Relaxed structures: I41/amd Sn(101) on Fm-3m Au(111)

3 cells of Sn(101) on 8 of Au(111), with [010] along [10-1]; the film is strained by +1.0% and −0.4% in the plane and −0.2% along its normal. The learned potential PET-MAD placed the film on the substrate, for up to three pairs of terminations. DFT then relaxed up to 6 Å on each side of the interface, with the rest of the substrate held and the rest of the film rigid, and the same atoms of each slab alone.

The interface (Au40Sn30), relaxed in r2SCAN+rVV10:
70
Lattice="-5.8147 0 0 2.9074 -10.0714 0 0 0 38.4" pbc="T T F"
Au -2.906 -8.396 7.466
Au 0.002 -8.396 7.466
Au -1.452 -5.878 7.466
Au 1.455 -5.878 7.466
Au -2.906 -3.36 7.466
Au 0.001 -3.36 7.466
Au -4.359 -0.842 7.466
Au -1.452 -0.842 7.466
Au -1.453 -7.558 9.894
Au 1.454 -7.558 9.894
Au -2.907 -5.04 9.894
Au 0 -5.04 9.894
Au -4.361 -2.522 9.894
Au -1.454 -2.522 9.894
Au -2.907 -0.004 9.894
Au 0 -0.004 9.894
Au -1.454 -9.232 12.265
Au 1.454 -9.232 12.265
Au -2.907 -6.714 12.265
Au 0 -6.714 12.265
Au -4.361 -4.196 12.265
Au -1.454 -4.196 12.265
Au -2.907 -1.679 12.265
Au 0 -1.679 12.265
Au -2.911 -8.384 14.634
Au -0.006 -8.373 14.625
Au -1.449 -5.867 14.62
Au 1.44 -5.871 14.624
Au -2.913 -3.346 14.608
Au -4.378 -0.842 14.613
Au -1.443 -0.832 14.608
Au 0.003 -3.373 14.654
Au -2.917 -0.002 16.944
Au -1.478 -7.566 17.049
Au 1.434 -7.569 17.048
Au -2.92 -4.991 16.952
Au -1.47 -2.477 16.995
Au 2.895 -10.046 17.055
Au -0.018 -5.04 17.12
Au -4.346 -2.469 17.057
Sn -2.985 -6.509 19.349
Sn -0.079 -3.158 19.372
Sn -0.096 -9.716 19.62
Sn -0.077 -6.771 19.562
Sn -2.979 -3.503 19.555
Sn -0.091 -0.227 19.85
Sn -3.022 -8.163 22.04
Sn -0.106 -4.843 21.953
Sn -3.013 -1.563 22.014
Sn -0.105 -8.582 22.731
Sn -3.011 -5.165 22.677
Sn -0.105 -1.819 22.685
Sn 2.757 -9.671 24.799
Sn -0.15 -6.314 24.799
Sn -3.058 -2.957 24.799
Sn -3.057 -6.72 25.513
Sn -0.15 -3.363 25.513
Sn -3.057 -0.006 25.513
Sn -0.155 -7.845 27.625
Sn -3.063 -4.488 27.625
Sn -0.155 -1.131 27.625
Sn -3.06 -8.24 28.299
Sn -0.153 -4.883 28.299
Sn -3.06 -1.526 28.299
Sn -0.156 -9.306 30.333
Sn -3.064 -5.948 30.333
Sn -0.156 -2.591 30.333
Sn 2.75 -9.769 30.942
Sn -0.158 -6.412 30.942
Sn -3.065 -3.054 30.942

The strained slab of I41/amd Sn(101) alone (Sn30), relaxed in r2SCAN+rVV10:
30
Lattice="-5.8147 0 0 2.9074 -10.0714 0 0 0 25.6" pbc="T T F"
Sn -0.083 -9.833 7.17
Sn -2.989 -6.472 7.169
Sn -0.084 -3.116 7.168
Sn -0.077 -6.932 7.547
Sn -0.077 -0.214 7.543
Sn -2.986 -3.571 7.551
Sn -2.991 -8.209 9.696
Sn -0.084 -4.851 9.695
Sn -2.991 -1.489 9.7
Sn -0.084 -8.534 10.262
Sn -2.991 -5.18 10.259
Sn -0.084 -1.821 10.257
Sn 2.78 -9.698 12.441
Sn -0.127 -6.341 12.441
Sn -3.035 -2.984 12.441
Sn -3.034 -6.747 13.155
Sn -0.127 -3.39 13.155
Sn -3.034 -0.033 13.155
Sn -0.132 -7.873 15.267
Sn -3.04 -4.515 15.267
Sn -0.132 -1.158 15.267
Sn -3.037 -8.268 15.941
Sn -0.13 -4.91 15.941
Sn -3.037 -1.553 15.941
Sn -0.133 -9.333 17.975
Sn -3.041 -5.976 17.975
Sn -0.133 -2.619 17.975
Sn 2.773 -9.796 18.584
Sn -0.135 -6.439 18.584
Sn -3.042 -3.082 18.584
